Relaxed structures: P63/mmc ZrNi3(0001) on Im-3m W(111)

3 cells of ZrNi3(0001) on 4 of W(111), with [01-10] along [10-1]; the film is strained by −1.7% and −1.7% in the plane and +1.6% along its normal. The learned potential PET-MAD placed the film on the substrate, for up to three pairs of terminations. DFT then relaxed up to 6 Å on each side of the interface, with the rest of the substrate held and the rest of the film rigid, and the same atoms of each slab alone.

The interface (54 Ni, 52 W and 18 Zr atoms), relaxed in r2SCAN+rVV10:
124
Lattice="8.9346 0 0 -4.4673 7.7376 0 0 0 38.4" pbc="T T F"
W -2.229 3.865 7.465
W 2.238 3.865 7.465
W -4.463 7.734 7.465
W 0.005 7.734 7.465
W 2.24 1.286 8.196
W 6.708 1.286 8.196
W 0.007 5.154 8.196
W 4.474 5.154 8.196
W 0.004 2.573 8.983
W 4.471 2.573 8.983
W -2.229 6.442 8.983
W 2.238 6.442 8.983
W -2.23 3.867 9.953
W 2.238 3.867 9.953
W -4.463 7.735 9.953
W 0.004 7.735 9.953
W 2.237 1.288 10.869
W 6.704 1.288 10.869
W 0.003 5.157 10.869
W 4.47 5.157 10.869
W 0.002 2.579 11.779
W 4.469 2.579 11.779
W -2.232 6.447 11.779
W 2.235 6.447 11.779
W 0 0 12.702
W 4.467 0 12.702
W -2.234 3.869 12.702
W 2.234 3.869 12.702
W 2.241 1.292 13.615
W 6.704 1.285 13.644
W 0.008 5.159 13.618
W 4.465 5.154 13.615
W -0.015 2.574 14.521
W 4.486 2.572 14.514
W -2.224 6.449 14.525
W 2.237 6.465 14.536
W 0 0.001 15.443
W -2.225 3.871 15.449
W 2.23 3.868 15.425
W 4.476 0.006 15.469
W 2.238 1.293 16.291
W 0.019 5.17 16.307
W 4.471 5.16 16.289
W 6.707 1.293 16.444
W -0.038 2.563 17.279
W 4.517 2.584 17.256
W -2.211 6.455 17.25
W 2.223 6.452 17.336
W 2.226 3.799 17.939
W -4.414 7.712 18.134
W 4.445 0.019 18.235
W -2.222 3.972 18.201
Ni 2.232 1.283 18.788
Ni 0.001 5.135 18.784
Ni 4.413 5.145 18.752
Ni 4.158 2.659 19.664
Zr 6.713 1.523 19.792
Ni 0.31 2.819 19.784
Ni 2.944 6.822 19.892
Zr -2.2 6.518 20.21
Ni 0.419 0.616 20.397
Ni 0.628 6.835 20.363
Ni 5.774 4.076 20.461
Zr 2.296 4.348 20.486
Zr 3.844 1.401 21.968
Zr -0.658 4.039 21.995
Ni 6.105 0.151 22.266
Ni -0.605 1.506 22.302
Ni 1.541 2.64 22.274
Ni 6.059 2.715 22.341
Ni 3.991 3.98 22.347
Zr 3.91 6.62 22.308
Ni 1.624 0.21 22.41
Ni -0.601 6.609 22.374
Ni -2.86 5.265 22.453
Ni 1.523 5.503 22.454
Ni 4.635 0.118 24.383
Ni 2.316 1.47 24.405
Ni 0.154 2.708 24.38
Ni 4.626 2.761 24.406
Ni -2.158 4.01 24.433
Ni 0.138 5.366 24.436
Ni 0.179 0.264 24.456
Zr 6.84 1.448 24.515
Zr 2.359 4.02 24.483
Ni 4.643 5.22 24.469
Ni 2.279 6.623 24.472
Zr -2.101 6.622 24.561
Ni 6.044 0.081 26.605
Ni 1.577 0.242 26.605
Ni -0.517 1.451 26.605
Zr 3.856 1.451 26.617
Ni 1.576 2.66 26.605
Ni 6.044 2.821 26.605
Zr -0.611 4.03 26.617
Ni 3.95 4.031 26.605
Ni -2.891 5.239 26.605
Ni 1.577 5.401 26.605
Ni -0.517 6.61 26.605
Zr 3.857 6.609 26.617
Ni 4.636 0.101 28.776
Ni 0.17 0.223 28.774
Ni 2.297 1.451 28.775
Zr 6.835 1.45 28.753
Ni 0.169 2.68 28.776
Ni 4.637 2.802 28.774
Ni -2.171 4.03 28.775
Zr 2.368 4.03 28.753
Ni 4.636 5.26 28.776
Ni 0.17 5.381 28.774
Zr -2.099 6.609 28.753
Ni 2.297 6.609 28.775
Ni 6.081 0.145 30.853
Ni 1.614 0.178 30.851
Ni -0.595 1.45 30.853
Ni 1.614 2.724 30.853
Ni 6.081 2.757 30.851
Ni 3.872 4.029 30.853
Ni -2.854 5.304 30.853
Ni 1.614 5.336 30.851
Ni -0.595 6.608 30.853
Zr 3.858 1.452 30.954
Zr -0.61 4.031 30.954
Zr 3.858 6.61 30.954

The strained slab of P63/mmc ZrNi3(0001) alone (54 Ni and 18 Zr atoms), relaxed in r2SCAN+rVV10:
72
Lattice="8.9346 0 0 -4.4673 7.7376 0 0 0 24" pbc="T T F"
Zr 6.843 1.472 6.608
Zr 2.376 4.051 6.608
Zr -2.092 6.63 6.608
Ni 0.135 0.17 6.698
Ni 4.603 0.191 6.695
Ni 2.387 1.471 6.695
Ni 4.602 2.749 6.698
Ni 0.135 2.771 6.695
Ni -2.08 4.05 6.695
Ni 0.135 5.328 6.698
Ni 4.603 5.35 6.695
Ni 2.387 6.629 6.695
Ni 6.059 0.113 8.76
Ni 1.593 0.245 8.762
Ni -0.529 1.47 8.762
Zr 3.862 1.468 8.811
Ni 1.591 2.692 8.76
Ni 6.06 2.824 8.762
Zr -0.605 4.047 8.811
Ni 3.938 4.049 8.762
Ni -2.876 5.272 8.76
Ni 1.593 5.403 8.762
Ni -0.529 6.628 8.762
Zr 3.862 6.626 8.811
Ni 4.655 0.096 10.935
Ni 0.186 0.258 10.935
Ni 2.278 1.468 10.935
Zr 6.842 1.47 10.91
Ni 0.188 2.675 10.935
Ni 4.653 2.838 10.935
Ni -2.189 4.048 10.935
Zr 2.374 4.049 10.91
Ni 4.655 5.255 10.935
Ni 0.186 5.417 10.935
Zr -2.093 6.628 10.91
Ni 2.278 6.627 10.935
Ni 6.049 0.097 13.073
Ni 1.582 0.259 13.073
Ni -0.512 1.468 13.072
Zr 3.862 1.467 13.085
Ni 1.582 2.677 13.073
Ni 6.049 2.838 13.073
Zr -0.605 4.046 13.085
Ni 3.956 4.047 13.072
Ni -2.886 5.256 13.073
Ni 1.582 5.417 13.073
Ni -0.512 6.626 13.072
Zr 3.862 6.626 13.085
Ni 4.642 0.118 15.243
Ni 0.175 0.239 15.241
Ni 2.302 1.467 15.243
Zr 6.841 1.467 15.22
Ni 0.174 2.697 15.243
Ni 4.643 2.818 15.241
Ni -2.165 4.047 15.243
Zr 2.374 4.046 15.22
Ni 4.642 5.276 15.243
Ni 0.175 5.398 15.241
Zr -2.094 6.625 15.22
Ni 2.302 6.626 15.243
Ni 1.619 0.195 17.319
Ni 6.086 0.162 17.321
Ni -0.59 1.466 17.32
Ni 1.619 2.741 17.321
Ni 6.086 2.774 17.319
Ni 3.878 4.046 17.32
Ni -2.848 5.32 17.321
Ni 1.619 5.353 17.319
Ni -0.589 6.625 17.32
Zr 3.863 1.468 17.422
Zr -0.604 4.047 17.422
Zr 3.863 6.627 17.422
